Relaxed structures: InAs/AlAs0.125Sb0.875 on InP(001)

Each layer is strained to the substrate's lattice, and an alloy is one quasirandom cell.

A superlattice of the two layers (Al24As28In24Sb20), relaxed in r2SCAN:
96
Lattice="8.3226 0 0 0 8.3226 0 0 0 37.8355" pbc="T T T"
In 4.159 0.075 0.721
In 4.129 4.075 0.677
In 8.32 0.009 0.828
In 0.03 4.15 0.78
As 6.209 0.02 2.348
As 2.111 4.138 2.347
As 6.213 4.141 2.288
As 2.109 0.019 2.353
In 6.238 2.097 3.93
In 2.107 6.24 3.911
In 6.214 6.226 3.89
In 2.085 2.079 3.954
As 4.168 2.084 5.527
As 8.317 2.084 5.516
As 4.166 6.237 5.517
As 8.317 6.238 5.465
In 0 4.175 7.084
In 4.162 4.163 7.106
In 4.164 8.32 7.1
In 8.32 8.308 7.078
As 2.075 4.165 8.678
As 6.248 4.165 8.677
As 2.075 8.319 8.678
As 6.248 8.319 8.677
In 2.079 2.083 10.263
In 6.244 2.081 10.257
In 2.08 6.239 10.268
In 6.243 6.241 10.262
As 4.166 2.087 11.849
As 8.319 2.087 11.848
As 4.166 6.236 11.848
As 8.319 6.236 11.848
In -0.001 0 13.418
In 4.179 4.164 13.447
In 8.306 4.162 13.442
In 4.163 8.32 13.424
As 2.078 4.169 15.004
As 2.077 8.317 14.996
As 6.247 8.318 15.006
As 6.246 4.167 15.065
In 2.082 2.079 16.564
In 6.245 2.05 16.614
In 2.067 6.245 16.589
In 6.257 6.274 16.635
As 0.027 2.056 18.194
As 4.139 2.057 18.187
As 0.024 6.268 18.249
As 4.138 6.271 18.196
Al 0.01 4.136 19.525
Al 4.153 4.162 19.483
Al 0.102 0.029 19.622
Al 4.068 0.005 19.583
As 2.105 0.034 21.099
Sb 6.227 0.028 21.103
Sb 2.102 4.142 21.111
Sb 6.222 4.129 21.097
Al 2.09 6.355 22.548
Al 6.241 6.24 22.646
Al 2.176 1.985 22.651
Al 6.131 2.076 22.749
Sb 0.017 2.066 24.198
As 4.13 2.062 24.201
Sb 0.03 6.258 24.195
Sb 4.138 6.253 24.202
Al 4.158 0.1 25.708
Al 4.143 4.055 25.689
Al -0.001 0.001 25.808
Al 0.016 4.16 25.786
Sb 2.106 0.013 27.361
Sb 6.214 0.014 27.357
Sb 2.107 4.146 27.361
Sb 6.217 4.147 27.357
Al 2.083 2.08 28.971
Al 6.242 2.066 28.987
Al 2.097 6.241 28.952
Al 6.225 6.257 28.969
Sb 0.015 2.056 30.577
Sb 4.149 2.057 30.582
Sb 0.013 6.267 30.579
Sb 4.148 6.269 30.584
Al 4.161 4.163 32.136
Al 0.105 0.017 32.246
Al 4.064 0.003 32.232
Al 0.001 4.147 32.153
As 2.098 0.033 33.734
Sb 6.234 0.023 33.739
Sb 2.093 4.144 33.745
Sb 6.23 4.129 33.748
Al 2.079 6.357 35.188
Al 2.175 1.982 35.293
Al 6.254 6.242 35.298
Al 6.127 2.069 35.399
Sb 0.018 2.056 36.821
As 4.123 2.051 36.815
Sb 0.037 6.265 36.837
Sb 4.134 6.259 36.815
